Relaxed structures: Pnma MgB4(101) on F-43m InAs(110)

2 cells of MgB4(101) on 3 of InAs(110), with [010] along [1-10]; the film is strained by −0.7% and −1.7% in the plane and +0.3% along its normal. The learned potential PET-MAD placed the film on the substrate, for up to three pairs of terminations. DFT then relaxed up to 6 Å on each side of the interface, with the rest of the substrate held and the rest of the film rigid, and the same atoms of each slab alone.

The interface (33 As, 160 B, 33 In and 40 Mg atoms), relaxed in r2SCAN+rVV10:
266
Lattice="4.3047 0 0 0 18.2631 0 0 0 57.6" pbc="T T F"
As 2.158 1.722 6.521
As 2.158 7.81 6.521
As 2.158 13.897 6.521
In 0.003 0.433 7.253
In 0.003 6.521 7.253
In 0.003 12.609 7.253
In 2.162 3.034 8.832
In 2.162 9.122 8.832
In 2.162 15.209 8.832
As 0.009 4.554 8.955
As 0.009 10.642 8.955
As 0.009 16.73 8.955
As 2.156 1.553 11.048
As 2.156 7.641 11.048
As 2.156 13.728 11.048
In 0.003 0.021 11.107
In 0.003 6.109 11.107
In 0.003 12.197 11.107
In 2.152 3.044 13.224
As 0 4.566 13.224
In 2.152 9.132 13.224
As 0 10.653 13.224
In 2.152 15.219 13.224
As 0 16.741 13.224
In 0 0 15.376
As 2.152 1.522 15.376
In 0 6.088 15.376
As 2.152 7.61 15.376
In 0 12.175 15.376
As 2.152 13.697 15.376
In 2.152 3.044 17.529
As 0 4.566 17.529
In 2.152 9.132 17.529
As 0 10.653 17.529
In 2.152 15.219 17.529
As 0 16.741 17.529
In 0 0 19.681
As 2.152 1.522 19.681
In 0 6.088 19.681
As 2.152 7.61 19.681
In 0 12.175 19.681
As 2.152 13.697 19.681
In 2.152 3.044 21.833
As 0 4.566 21.833
In 2.152 9.132 21.833
As 0 10.653 21.833
In 2.152 15.219 21.833
As 0 16.741 21.833
As 2.185 1.287 23.72
In 0.017 6.176 23.909
As 2.161 7.699 24.049
As 2.127 13.729 24.027
In 4.278 12.168 24.067
In 0.026 18.128 24.071
As 0.208 4.269 25.66
In 2.358 2.744 25.831
In 2.101 15.554 25.971
In 2.049 9.159 26.272
As 4.202 10.719 26.405
As 4.258 17.047 26.498
In 0.184 5.431 27.953
In 1.759 1.08 28.097
As 2.432 7.11 28.077
As 1.918 14.054 28.129
In 4.073 12.403 28.523
As 4.058 2.894 28.97
Mg 4.059 17.369 29.899
B 1.871 6.295 29.978
Mg 3.944 8.349 29.978
B 1.899 15.098 29.953
Mg 1.945 3.964 30.279
Mg 1.925 13.025 30.554
B 0.514 6.29 30.943
B 4.041 11.554 30.906
B 0.571 15.273 30.906
B 3.222 15.278 30.909
B 4.06 2.381 30.974
B 3.186 6.238 30.987
B 1.899 18.166 31.081
B 1.874 9.049 31.194
B 1.896 16.435 31.278
B 1.86 7.348 31.435
B 0.551 10.036 31.439
B 3.203 10.04 31.446
B 0.568 0.885 31.487
B 3.232 0.883 31.481
B 1.078 2.508 32.094
B 2.724 2.503 32.092
B 1.051 11.629 32.123
B 2.717 11.626 32.128
B 4.021 5.238 32.222
B 4.044 14.374 32.245
B 4.049 3.514 32.367
B 4.037 12.651 32.36
B 1.065 15.497 32.622
B 2.723 15.5 32.623
B 1.898 0.99 32.656
B 2.689 6.337 32.689
B 1.03 6.355 32.671
B 1.879 10.134 32.66
Mg 4.033 8.564 33.126
Mg 4.043 17.697 33.165
Mg 1.878 4.292 33.547
Mg 1.884 13.453 33.57
B 4.018 6.284 33.717
B 4.045 15.438 33.69
B 1.889 0.368 34.285
B 1.886 9.514 34.289
Mg 4.035 2.354 34.405
Mg 4.039 11.475 34.392
Mg 1.875 7.219 34.798
Mg 1.891 16.337 34.772
B 0.561 0.314 35.331
B 3.211 0.31 35.332
B 4.04 5.636 35.308
B 0.561 9.446 35.331
B 3.211 9.442 35.332
B 4.04 14.767 35.308
B 1.889 3.147 35.628
B 1.889 12.279 35.628
B 1.888 1.44 35.777
B 1.888 10.572 35.777
B 0.563 4.142 35.879
B 3.214 4.142 35.882
B 0.563 13.274 35.879
B 3.214 13.274 35.882
B 1.062 5.749 36.501
B 2.714 5.748 36.503
B 1.062 14.88 36.501
B 2.714 14.88 36.503
B 4.04 8.452 36.612
B 4.04 17.584 36.612
B 4.04 6.743 36.754
B 4.04 15.874 36.754
B 1.061 0.454 37.06
B 2.717 0.453 37.058
B 1.887 4.252 37.078
B 1.061 9.585 37.06
B 2.717 9.585 37.058
B 1.887 13.384 37.078
Mg 4.043 2.644 37.573
Mg 4.043 11.776 37.573
Mg 1.891 7.526 37.984
Mg 1.891 16.657 37.984
B 4.041 0.359 38.098
B 4.041 9.491 38.098
B 1.887 3.629 38.701
B 1.887 12.76 38.701
Mg 4.041 5.592 38.807
Mg 4.041 14.724 38.807
Mg 1.888 1.343 39.216
Mg 1.888 10.474 39.216
B 0.561 3.543 39.741
B 3.211 3.539 39.742
B 4.04 8.864 39.718
B 0.561 12.675 39.741
B 3.211 12.67 39.742
B 4.04 17.996 39.718
B 1.889 6.376 40.038
B 1.889 15.507 40.038
B 1.888 4.669 40.187
B 1.888 13.8 40.187
B 0.563 7.371 40.289
B 3.214 7.371 40.291
B 0.563 16.502 40.289
B 3.214 16.502 40.291
B 1.062 8.977 40.911
B 2.714 8.977 40.912
B 1.062 18.109 40.911
B 2.714 18.108 40.912
B 4.04 2.549 41.021
B 4.04 11.68 41.021
B 4.04 0.84 41.164
B 4.04 9.971 41.164
B 1.061 3.682 41.47
B 2.717 3.681 41.468
B 1.887 7.481 41.487
B 1.061 12.814 41.47
B 2.717 12.813 41.468
B 1.887 16.612 41.487
Mg 4.043 5.872 41.983
Mg 4.043 15.004 41.983
Mg 1.891 1.623 42.394
Mg 1.891 10.754 42.394
B 4.041 3.588 42.508
B 4.041 12.719 42.508
B 1.887 6.857 43.11
B 1.887 15.989 43.11
Mg 4.041 8.821 43.217
Mg 4.041 17.952 43.217
Mg 1.888 4.571 43.625
Mg 1.888 13.703 43.625
B 4.04 2.961 44.127
B 4.04 12.093 44.127
B 0.561 6.771 44.151
B 3.211 6.767 44.151
B 0.561 15.903 44.151
B 3.211 15.898 44.151
B 1.889 0.473 44.448
B 1.889 9.604 44.448
B 1.888 7.897 44.597
B 1.888 17.029 44.597
B 0.563 1.468 44.699
B 3.214 1.467 44.701
B 0.563 10.599 44.699
B 3.214 10.599 44.701
B 1.062 3.074 45.32
B 2.714 3.074 45.322
B 1.062 12.206 45.32
B 2.714 12.205 45.322
B 4.04 5.777 45.431
B 4.04 14.909 45.431
B 4.04 4.068 45.573
B 4.04 13.199 45.573
B 1.887 1.578 45.897
B 1.061 6.911 45.879
B 2.717 6.91 45.877
B 1.887 10.709 45.897
B 1.061 16.042 45.879
B 2.717 16.041 45.877
Mg 4.043 9.101 46.392
Mg 4.043 18.232 46.392
Mg 1.897 4.848 46.822
Mg 1.897 13.98 46.822
B 4.041 6.83 46.928
B 4.041 15.961 46.928
B 1.888 0.927 47.504
B 1.888 10.059 47.504
Mg 4.047 2.946 47.684
Mg 4.047 12.077 47.684
Mg 1.892 7.763 47.993
Mg 1.892 16.894 47.993
B 0.563 0.866 48.538
B 3.214 0.866 48.538
B 0.563 9.998 48.538
B 3.214 9.998 48.538
B 4.04 6.243 48.576
B 4.04 15.375 48.576
B 1.891 3.723 48.889
B 1.891 12.855 48.889
B 1.89 2.001 48.957
B 1.89 11.133 48.957
B 0.569 4.744 49.129
B 3.215 4.74 49.134
B 0.569 13.876 49.129
B 3.215 13.872 49.134
B 1.054 6.345 49.812
B 2.722 6.345 49.809
B 1.054 15.477 49.812
B 2.722 15.477 49.809
B 4.04 9.092 49.866
B 4.04 18.224 49.866
B 4.04 7.364 50.099
B 4.04 16.495 50.099
B 1.081 1.075 50.293
B 2.693 1.074 50.295
B 1.891 4.835 50.344
B 1.081 10.206 50.293
B 2.693 10.205 50.295
B 1.891 13.967 50.344
Mg 1.887 8.113 51.021
Mg 1.887 17.244 51.021
B 4.039 1.399 51.068
Mg 4.071 3.71 51.113
B 4.039 10.531 51.068
Mg 4.071 12.841 51.113

The strained slab of Pnma MgB4(101) alone (160 B and 40 Mg atoms), relaxed in r2SCAN+rVV10:
200
Lattice="4.3047 0 0 0 18.2631 0 0 0 34.56" pbc="T T F"
Mg 1.882 3.392 6.683
Mg 1.881 12.524 6.683
Mg 4.033 8.294 6.846
Mg 4.033 17.425 6.846
B 1.88 5.776 6.892
B 1.88 14.907 6.892
B 4.033 2.409 7.549
B 4.033 11.54 7.549
B 0.528 6.16 7.633
B 3.232 6.16 7.633
B 0.529 15.292 7.633
B 3.232 15.292 7.633
B 1.88 8.989 7.767
B 1.881 18.121 7.767
B 1.88 7.245 8.049
B 1.88 16.377 8.049
B 0.556 0.877 8.109
B 3.205 0.877 8.11
B 0.556 10.009 8.109
B 3.205 10.009 8.109
B 1.05 2.468 8.749
B 2.71 2.468 8.749
B 1.05 11.6 8.749
B 2.71 11.599 8.749
B 4.032 5.199 8.915
B 4.033 14.331 8.915
B 4.032 3.469 9.029
B 4.032 12.601 9.029
B 1.88 0.934 9.304
B 1.88 10.066 9.304
B 1.054 6.341 9.37
B 2.706 6.341 9.37
B 1.054 15.473 9.37
B 2.706 15.472 9.37
Mg 4.033 8.597 9.883
Mg 4.033 17.729 9.883
Mg 1.88 4.23 10.158
Mg 1.88 13.361 10.158
B 4.032 6.29 10.393
B 4.032 15.421 10.393
B 1.88 0.344 10.959
B 1.88 9.476 10.959
Mg 4.031 2.348 11.088
Mg 4.031 11.48 11.088
Mg 1.88 7.191 11.497
Mg 1.88 16.323 11.497
B 0.554 0.294 12.01
B 3.204 0.29 12.01
B 4.033 5.615 11.986
B 0.554 9.426 12.01
B 3.204 9.421 12.01
B 4.033 14.747 11.986
B 1.881 3.127 12.307
B 1.881 12.258 12.307
B 1.881 1.42 12.456
B 1.881 10.551 12.456
B 0.556 4.122 12.558
B 3.207 4.122 12.56
B 0.556 13.254 12.558
B 3.207 13.253 12.56
B 1.055 5.728 13.179
B 2.707 5.728 13.181
B 1.055 14.86 13.179
B 2.707 14.86 13.181
B 4.033 8.432 13.29
B 4.033 17.563 13.29
B 4.033 6.722 13.432
B 4.033 15.854 13.432
B 1.054 0.433 13.738
B 2.71 0.433 13.736
B 1.054 9.565 13.738
B 2.71 9.564 13.736
B 1.88 4.232 13.756
B 1.88 13.364 13.756
Mg 4.036 2.623 14.251
Mg 4.036 11.755 14.251
Mg 1.884 7.505 14.662
Mg 1.884 16.637 14.662
B 4.034 0.339 14.776
B 4.034 9.47 14.776
B 1.88 3.608 15.379
B 1.88 12.74 15.379
Mg 4.034 5.572 15.486
Mg 4.034 14.703 15.486
Mg 1.881 1.323 15.894
Mg 1.881 10.454 15.894
B 0.554 3.522 16.419
B 3.204 3.518 16.42
B 4.033 8.844 16.396
B 3.204 12.65 16.42
B 0.554 12.654 16.419
B 4.033 17.975 16.396
B 1.881 6.355 16.716
B 1.881 15.487 16.716
B 1.881 4.648 16.865
B 1.881 13.78 16.865
B 0.556 7.35 16.967
B 3.207 7.35 16.969
B 0.556 16.482 16.967
B 3.207 16.482 16.969
B 1.055 8.957 17.589
B 2.707 8.956 17.59
B 1.055 18.088 17.589
B 2.707 18.088 17.59
B 4.033 2.528 17.699
B 4.033 11.66 17.699
B 4.033 0.819 17.842
B 4.033 9.951 17.842
B 1.054 3.662 18.148
B 2.71 3.661 18.146
B 1.054 12.793 18.148
B 2.71 12.793 18.146
B 1.88 7.46 18.166
B 1.88 16.592 18.166
Mg 4.036 5.852 18.661
Mg 4.036 14.983 18.661
Mg 1.884 1.602 19.072
Mg 1.884 10.734 19.072
B 4.034 3.567 19.186
B 4.034 12.699 19.186
B 1.88 6.837 19.789
B 1.88 15.968 19.789
Mg 4.034 8.8 19.895
Mg 4.034 17.932 19.895
Mg 1.881 4.551 20.304
Mg 1.881 13.682 20.304
B 4.033 2.941 20.806
B 3.204 6.747 20.829
B 0.554 6.751 20.829
B 4.033 12.072 20.806
B 0.554 15.882 20.829
B 3.204 15.878 20.829
B 1.881 0.452 21.126
B 1.881 9.584 21.126
B 1.881 7.876 21.275
B 1.881 17.008 21.275
B 0.556 1.447 21.377
B 3.207 1.447 21.379
B 0.556 10.579 21.377
B 3.207 10.579 21.379
B 1.055 3.054 21.998
B 2.707 3.053 22
B 1.055 12.185 21.998
B 2.707 12.185 22
B 4.033 5.757 22.109
B 4.033 14.888 22.109
B 4.033 4.048 22.251
B 4.033 13.179 22.251
B 1.88 1.557 22.575
B 1.054 6.89 22.557
B 2.71 6.889 22.555
B 1.88 10.689 22.575
B 1.054 16.022 22.557
B 2.71 16.021 22.555
Mg 4.036 9.08 23.071
Mg 4.036 18.212 23.071
Mg 1.89 4.828 23.501
Mg 1.89 13.959 23.501
B 4.034 6.809 23.607
B 4.034 15.941 23.607
B 1.881 0.907 24.183
B 1.881 10.038 24.183
Mg 4.04 2.925 24.363
Mg 4.04 12.057 24.363
Mg 1.885 7.742 24.671
Mg 1.885 16.874 24.671
B 0.556 0.846 25.217
B 3.207 0.846 25.216
B 0.556 9.977 25.217
B 3.207 9.977 25.216
B 4.033 6.223 25.255
B 4.033 15.354 25.255
B 1.883 1.981 25.636
B 1.884 3.703 25.567
B 1.883 11.112 25.636
B 1.884 12.834 25.567
B 0.562 4.724 25.807
B 3.207 4.72 25.812
B 0.562 13.855 25.807
B 3.207 13.851 25.812
B 1.047 6.325 26.49
B 2.715 6.325 26.487
B 4.033 9.072 26.544
B 1.047 15.456 26.49
B 2.715 15.456 26.487
B 4.033 18.203 26.544
B 4.032 7.343 26.777
B 4.032 16.475 26.777
B 1.074 1.054 26.971
B 2.686 1.053 26.973
B 1.884 4.815 27.023
B 1.074 10.186 26.971
B 2.686 10.185 26.973
B 1.884 13.946 27.023
B 4.032 1.379 27.746
Mg 1.879 8.092 27.699
B 4.032 10.511 27.746
Mg 1.879 17.224 27.699
Mg 4.064 3.689 27.791
Mg 4.064 12.821 27.791
